Relaxed surfaces of Ti2Ni3P3 (Pnma)

Miller indices refer to the conventional cell with roughly a = 11.9 Å, b = 3.4 Å, c = 9.7 Å. A slab's termination, or an adsorbate's site, needn't be the most stable one. Unless it was free, the lattice is the bulk crystal's, which may come from another functional.

A (001) slab (24 Ni, 24 P and 16 Ti atoms), relaxed in r2SCAN:
64
Lattice="3.4847 0 0 0 11.9338 0 0 0 33.1598" pbc="T T F"
P 0.871 7.549 7.308
P 2.614 1.192 7.796
Ti 2.614 9.23 7.837
Ni 0.871 11.755 7.866
Ni 2.614 3.402 8.156
Ti 2.614 6.131 8.414
P 0.871 4.334 8.922
Ni 0.871 2.002 9.051
P 0.871 10.242 9.374
Ni 0.871 7.951 9.521
Ti 2.614 0.076 10.095
Ni 2.614 9.377 10.454
Ni 0.871 5.666 10.698
P 2.614 7.172 10.672
Ti 2.614 3.391 10.872
P 0.871 1.466 11.145
P 2.614 10.493 12.264
Ti 0.871 8.527 12.462
Ni 2.614 6.169 12.599
P 0.871 4.711 12.655
Ni 0.871 2.549 12.972
Ti 0.871 11.876 13.325
Ni 2.614 3.983 13.898
P 2.614 1.708 14.045
P 2.614 7.661 14.218
Ni 2.614 9.943 14.374
Ti 0.871 5.897 14.937
Ni 0.871 8.499 15.305
P 0.871 10.685 15.58
Ni 2.614 0.222 15.654
Ti 0.871 2.583 15.808
P 2.614 4.526 16.025
P 0.871 7.408 17.135
Ti 2.614 9.35 17.351
Ni 0.871 11.712 17.506
P 2.614 1.249 17.58
Ni 2.614 3.435 17.855
Ti 2.614 6.037 18.223
Ni 0.871 1.991 18.786
P 0.871 4.272 18.942
P 0.871 10.226 19.115
Ni 0.871 7.951 19.262
Ti 2.614 0.058 19.834
Ni 2.614 9.385 20.188
P 2.614 7.223 20.505
Ni 0.871 5.764 20.561
Ti 2.614 3.407 20.698
P 0.871 1.441 20.896
P 2.614 10.468 22.014
Ti 0.871 8.542 22.288
P 0.871 4.762 22.488
Ni 2.614 6.268 22.462
Ni 0.871 2.557 22.706
Ti 0.871 11.858 23.064
Ni 2.614 3.983 23.638
P 2.614 1.692 23.786
Ni 2.614 9.931 24.108
P 2.614 7.6 24.238
Ti 0.871 5.803 24.746
Ni 0.871 8.532 25.004
Ni 2.614 0.179 25.294
Ti 0.871 2.704 25.323
P 0.871 10.741 25.363
P 2.614 4.385 25.852

A (410) slab (60 Ni, 60 P and 40 Ti atoms), relaxed in r2SCAN:
160
Lattice="9.7817 0 0 0 18.3497 0 0 0 25.2209" pbc="T T F"
P 2.341 4.721 7.293
P 2.55 13.896 7.293
P 4.267 0.229 7.354
P 0.624 9.404 7.354
P 5.857 4.924 7.69
Ti 1.722 7.16 7.661
P 8.816 14.099 7.69
Ti 3.168 16.335 7.661
Ni 1.319 2.842 7.831
Ni 3.572 12.017 7.831
Ni 2.256 0.596 7.99
Ti 4.112 2.868 8.045
Ni 5.818 7.124 8.017
Ni 2.634 9.771 7.99
Ti 0.779 12.043 8.045
Ni 8.854 16.299 8.017
Ni 6.109 0.87 8.276
Ni 6.989 3.168 8.272
P 3.888 8.011 8.332
Ni 8.564 10.045 8.276
Ni 7.683 12.343 8.272
P 1.003 17.186 8.332
P 9.139 3.421 8.487
Ni 3.928 5.65 8.524
P 5.534 12.596 8.487
Ni 0.962 14.825 8.524
Ti 9.039 0.904 8.558
Ti 5.634 10.079 8.558
Ti 8.058 5.637 8.742
P 7.508 8.208 8.672
Ti 6.615 14.812 8.742
P 7.164 17.383 8.672
P 2.302 2.051 9.619
P 2.589 11.226 9.619
P 0.508 6.738 9.678
P 4.383 15.913 9.678
Ti 1.555 4.507 9.758
Ti 3.336 13.682 9.758
P 5.839 2.293 9.91
P 8.834 11.468 9.91
Ni 5.748 4.612 9.989
Ni 8.924 13.787 9.989
Ti 4.11 0.133 10.107
Ti 0.781 9.307 10.107
Ni 1.268 0.144 10.162
Ni 2.643 7.088 10.156
Ni 3.623 9.319 10.162
Ni 2.247 16.263 10.156
Ni 7.085 0.519 10.504
Ni 7.588 9.693 10.504
Ni 8.484 7.448 10.566
Ti 5.67 7.454 10.635
Ni 6.189 16.623 10.566
Ti 9.002 16.629 10.635
P 3.824 5.281 10.727
P 1.067 14.456 10.727
Ni 3.929 3.01 10.764
Ti 8.149 3.093 10.799
Ni 0.962 12.185 10.764
Ti 6.524 12.268 10.799
P 9.21 0.853 10.993
P 5.463 10.028 10.993
P 7.41 5.542 11.089
P 7.263 14.717 11.089
P 2.507 8.554 11.902
P 2.384 17.729 11.902
P 0.525 4.08 11.97
P 4.365 13.255 11.97
Ti 1.641 1.861 12.083
Ti 3.25 11.036 12.083
Ni 5.802 1.939 12.176
P 8.775 8.839 12.229
Ni 8.87 11.114 12.176
P 5.898 18.014 12.229
Ni 2.633 4.438 12.423
Ti 0.725 6.684 12.356
Ni 3.589 6.703 12.376
Ni 2.258 13.613 12.423
Ni 1.302 15.878 12.376
Ti 4.165 15.859 12.356
Ni 8.48 4.759 12.845
Ni 7.524 7.024 12.798
Ni 6.192 13.934 12.845
Ni 7.148 16.199 12.798
Ti 5.616 4.777 12.865
Ti 9.056 13.952 12.865
Ni 3.98 0.348 13.045
P 3.884 2.622 12.992
Ni 0.911 9.523 13.045
P 1.007 11.797 12.992
Ti 8.141 0.426 13.138
Ti 6.532 9.6 13.138
P 7.398 2.908 13.319
P 5.416 7.381 13.251
P 7.275 12.083 13.319
P 9.256 16.556 13.251
P 2.519 5.919 14.132
P 2.372 15.094 14.132
P 0.572 1.434 14.228
P 4.319 10.609 14.228
Ti 3.258 8.369 14.422
Ti 1.633 17.544 14.422
P 8.715 6.181 14.494
Ni 8.82 8.452 14.456
P 5.958 15.356 14.494
Ni 5.853 17.627 14.456
Ti 0.779 4.008 14.585
Ti 4.111 13.183 14.585
Ni 2.697 1.768 14.717
Ni 3.593 4.014 14.655
Ni 2.194 10.943 14.717
Ni 1.298 13.189 14.655
Ni 8.514 2.143 15.059
Ti 5.672 2.154 15.114
Ni 7.534 4.374 15.065
Ni 6.159 11.317 15.059
Ti 9.001 11.329 15.114
Ni 7.138 13.549 15.065
Ni 0.857 6.85 15.232
Ni 4.034 16.025 15.232
P 0.948 9.169 15.311
P 3.943 18.344 15.311
P 5.399 4.724 15.543
Ti 6.446 6.955 15.463
P 9.274 13.899 15.543
Ti 8.226 16.129 15.463
P 7.48 0.236 15.602
P 7.193 9.411 15.602
P 2.617 3.254 16.549
Ti 3.167 5.825 16.478
P 2.273 12.428 16.549
Ti 1.724 15 16.478
Ti 0.743 1.383 16.663
Ni 8.819 5.811 16.697
P 4.248 8.041 16.734
Ti 4.148 10.558 16.663
Ni 5.853 14.986 16.697
P 0.643 17.216 16.734
Ni 3.673 1.416 16.945
P 8.779 3.45 16.889
Ni 2.099 8.294 16.949
Ni 1.218 10.591 16.945
P 5.894 12.625 16.889
Ni 2.792 17.469 16.949
Ni 7.525 1.691 17.231
Ni 0.928 4.338 17.204
Ti 9.003 8.594 17.176
Ni 7.147 10.866 17.231
Ni 3.963 13.513 17.204
Ti 5.669 17.768 17.176
Ni 6.21 8.619 17.39
Ni 8.463 17.794 17.39
P 0.966 6.538 17.531
P 3.925 15.713 17.531
Ti 6.613 4.301 17.56
Ti 8.059 13.476 17.56
P 5.515 2.058 17.867
P 7.231 6.741 17.928
P 9.157 11.233 17.867
P 7.441 15.916 17.928

A (102) slab (36 Ni, 36 P and 24 Ti atoms), relaxed in r2SCAN:
96
Lattice="3.4847 0 0 0 25.7943 0 0 0 29.4289" pbc="T T F"
P 0.871 23.779 7.801
Ti 2.614 25.533 7.76
P 0.871 1.368 8.511
Ti 2.614 6.705 8.696
Ti 2.614 3.228 8.875
P 0.871 4.971 8.862
Ni 2.614 9.697 8.941
Ni 2.614 13.934 9.011
P 0.871 8.471 9.189
Ti 2.614 22.903 9.374
P 2.614 11.784 9.496
P 0.871 15.078 9.547
Ni 2.614 16.315 9.525
Ni 0.871 25.02 9.688
Ni 2.614 0.876 10.01
Ni 2.614 20.299 10.134
Ni 0.871 12.92 10.302
Ni 0.871 6.561 10.498
P 0.871 21.438 10.519
P 2.614 18.161 10.632
Ni 2.614 8.213 10.873
Ti 0.871 10.448 10.966
P 2.614 24.724 11.045
P 2.614 2.612 11.236
Ni 0.871 16.774 11.16
Ni 0.871 19.313 11.493
Ni 0.871 23.335 11.649
Ti 0.871 4.292 11.727
P 2.614 6.173 11.769
Ti 2.614 14.515 11.902
Ti 0.871 0.82 12.182
P 0.871 12.671 12.412
P 2.614 9.61 12.52
Ti 2.614 21.293 12.695
Ti 0.871 7.675 13.081
P 0.871 15.993 13.175
Ti 2.614 17.908 13.175
Ni 2.614 24.495 13.204
Ni 2.614 2.863 13.394
P 0.871 19.596 13.641
Ni 2.614 5.407 13.805
P 0.871 23.166 13.813
Ti 2.614 11.8 13.955
P 2.614 0.693 14.124
P 0.871 4.012 14.239
Ni 0.871 13.951 14.203
Ni 2.614 15.634 14.497
Ni 2.614 9.249 14.62
Ni 0.871 1.879 14.809
Ni 0.871 21.288 14.932
P 2.614 7.116 15.19
Ni 2.614 22.971 15.226
P 0.871 10.435 15.305
Ti 0.871 25.122 15.474
Ni 0.871 5.721 15.624
P 2.614 13.756 15.616
P 2.614 17.326 15.788
Ni 0.871 8.266 16.034
Ni 0.871 12.428 16.225
Ti 2.614 3.453 16.348
Ti 0.871 19.015 16.254
P 2.614 20.93 16.254
Ti 0.871 15.63 16.734
P 0.871 1.518 16.909
P 2.614 24.251 17.017
Ti 2.614 10.308 17.247
Ti 0.871 22.407 17.527
P 0.871 4.955 17.66
Ti 2.614 6.837 17.702
Ni 2.614 13.588 17.78
Ni 2.614 17.609 17.935
P 0.871 8.517 18.193
Ni 2.614 20.148 18.269
P 0.871 12.198 18.384
Ti 2.614 0.681 18.463
Ni 0.871 2.915 18.556
P 0.871 18.762 18.797
Ni 2.614 4.567 18.93
P 2.614 15.485 18.91
Ni 2.614 24.003 19.127
Ni 0.871 16.624 19.294
Ni 0.871 10.252 19.419
Ni 2.614 11.903 19.741
Ni 0.871 20.607 19.904
P 2.614 21.844 19.882
P 0.871 25.138 19.933
Ti 0.871 14.02 20.055
P 2.614 2.657 20.24
Ni 0.871 22.989 20.418
Ni 0.871 1.431 20.488
P 2.614 6.157 20.567
Ti 0.871 7.9 20.554
Ti 0.871 4.423 20.733
P 2.614 9.76 20.918
P 2.614 13.144 21.627
Ti 0.871 11.39 21.669

A (103) slab (48 Ni, 48 P and 32 Ti atoms), relaxed in r2SCAN:
128
Lattice="3.4847 0 0 0 37.1138 0 0 0 28.7536" pbc="T T F"
Ni 2.614 31.734 7.659
P 0.871 30.387 7.854
P 0.871 8.729 8.201
Ni 2.614 35.922 8.153
Ti 2.614 10.474 8.374
P 2.614 33.742 8.384
Ni 0.871 28.368 8.746
P 0.871 36.987 8.852
Ni 2.614 1.106 8.971
P 2.614 24.145 8.959
P 0.871 11.997 9.322
Ni 2.614 29.933 9.283
Ni 0.871 34.761 9.317
Ti 2.614 7.665 9.651
Ti 0.871 25.802 9.661
P 2.614 27.666 9.716
Ti 0.871 32.161 9.665
Ti 2.614 13.799 9.898
Ti 0.871 22.639 9.893
Ni 2.614 4.985 10.079
P 0.871 15.532 10.076
Ti 2.614 17.278 10.081
Ni 0.871 9.728 10.226
P 2.614 2.799 10.299
P 0.871 6.067 10.604
Ni 2.614 20.249 10.587
Ni 0.871 1.355 10.652
Ni 2.614 11.328 10.75
P 0.871 18.989 10.749
P 2.614 31.106 11.093
Ti 2.614 36.121 11.098
Ni 2.614 24.361 11.193
Ni 0.871 3.831 11.298
Ti 0.871 29.139 11.363
P 0.871 34.211 11.366
P 2.614 9.269 11.535
P 2.614 22.12 11.653
Ni 2.614 26.871 11.773
Ni 0.871 16.916 11.882
Ni 0.871 7.812 11.96
P 0.871 25.421 12.111
P 2.614 12.905 12.173
Ni 2.614 18.531 12.378
P 0.871 0.311 12.543
Ni 0.871 23.228 12.455
Ti 2.614 5.651 12.74
Ti 2.614 2.223 12.79
Ti 2.614 33.139 12.771
Ti 0.871 11.013 12.894
Ti 0.871 14.511 12.859
Ti 0.871 20.639 12.867
P 2.614 16.381 13.103
Ni 2.614 30.521 13.14
Ni 0.871 35.265 13.297
P 2.614 28.34 13.392
P 0.871 3.844 13.46
Ni 2.614 8.777 13.647
Ni 0.871 26.913 13.703
Ni 2.614 36.901 13.807
P 0.871 31.625 13.946
P 0.871 7.382 14.086
Ti 2.614 24.612 14.157
P 2.614 19.606 14.255
Ni 2.614 12.901 14.351
Ni 0.871 29.369 14.403
P 0.871 22.664 14.499
Ti 0.871 17.658 14.596
P 2.614 34.888 14.668
P 2.614 10.645 14.808
Ni 0.871 5.369 14.947
Ni 2.614 15.357 15.05
Ni 0.871 33.493 15.106
P 2.614 1.312 15.293
P 0.871 13.93 15.362
Ni 2.614 7.005 15.457
Ni 0.871 11.749 15.614
P 0.871 25.889 15.651
Ti 2.614 21.631 15.887
Ti 2.614 27.759 15.895
Ti 2.614 31.257 15.859
Ti 0.871 2.934 15.963
Ti 0.871 9.131 15.983
Ti 0.871 36.619 16.014
P 2.614 4.845 16.211
Ni 2.614 19.042 16.299
Ni 0.871 23.738 16.376
P 2.614 16.849 16.643
P 0.871 29.365 16.58
Ni 2.614 34.458 16.794
Ni 2.614 25.354 16.871
Ni 0.871 15.398 16.98
P 0.871 20.15 17.101
P 0.871 33.001 17.219
P 2.614 8.059 17.388
Ti 2.614 13.131 17.391
Ni 2.614 1.325 17.456
Ni 0.871 17.909 17.561
Ti 0.871 6.149 17.656
P 0.871 11.164 17.661
P 2.614 23.281 18.004
Ni 0.871 30.942 18.004
Ni 2.614 3.801 18.101
P 2.614 36.203 18.149
Ni 0.871 22.021 18.167
P 0.871 2.357 18.455
Ni 2.614 32.542 18.528
Ni 0.871 0.171 18.674
Ti 0.871 24.991 18.672
P 2.614 26.738 18.678
Ti 2.614 19.631 18.861
Ti 0.871 28.471 18.856
P 0.871 14.603 19.037
Ti 2.614 10.109 19.089
Ti 2.614 16.468 19.092
Ti 0.871 34.605 19.102
Ni 2.614 7.509 19.437
P 2.614 30.273 19.432
Ni 0.871 12.337 19.47
Ni 0.871 4.05 19.783
P 0.871 18.125 19.794
P 2.614 5.283 19.901
Ni 2.614 13.901 20.007
P 0.871 8.528 20.369
Ti 0.871 31.796 20.38
Ni 0.871 6.348 20.6
P 2.614 33.541 20.553
P 2.614 11.883 20.899
Ni 0.871 10.536 21.095
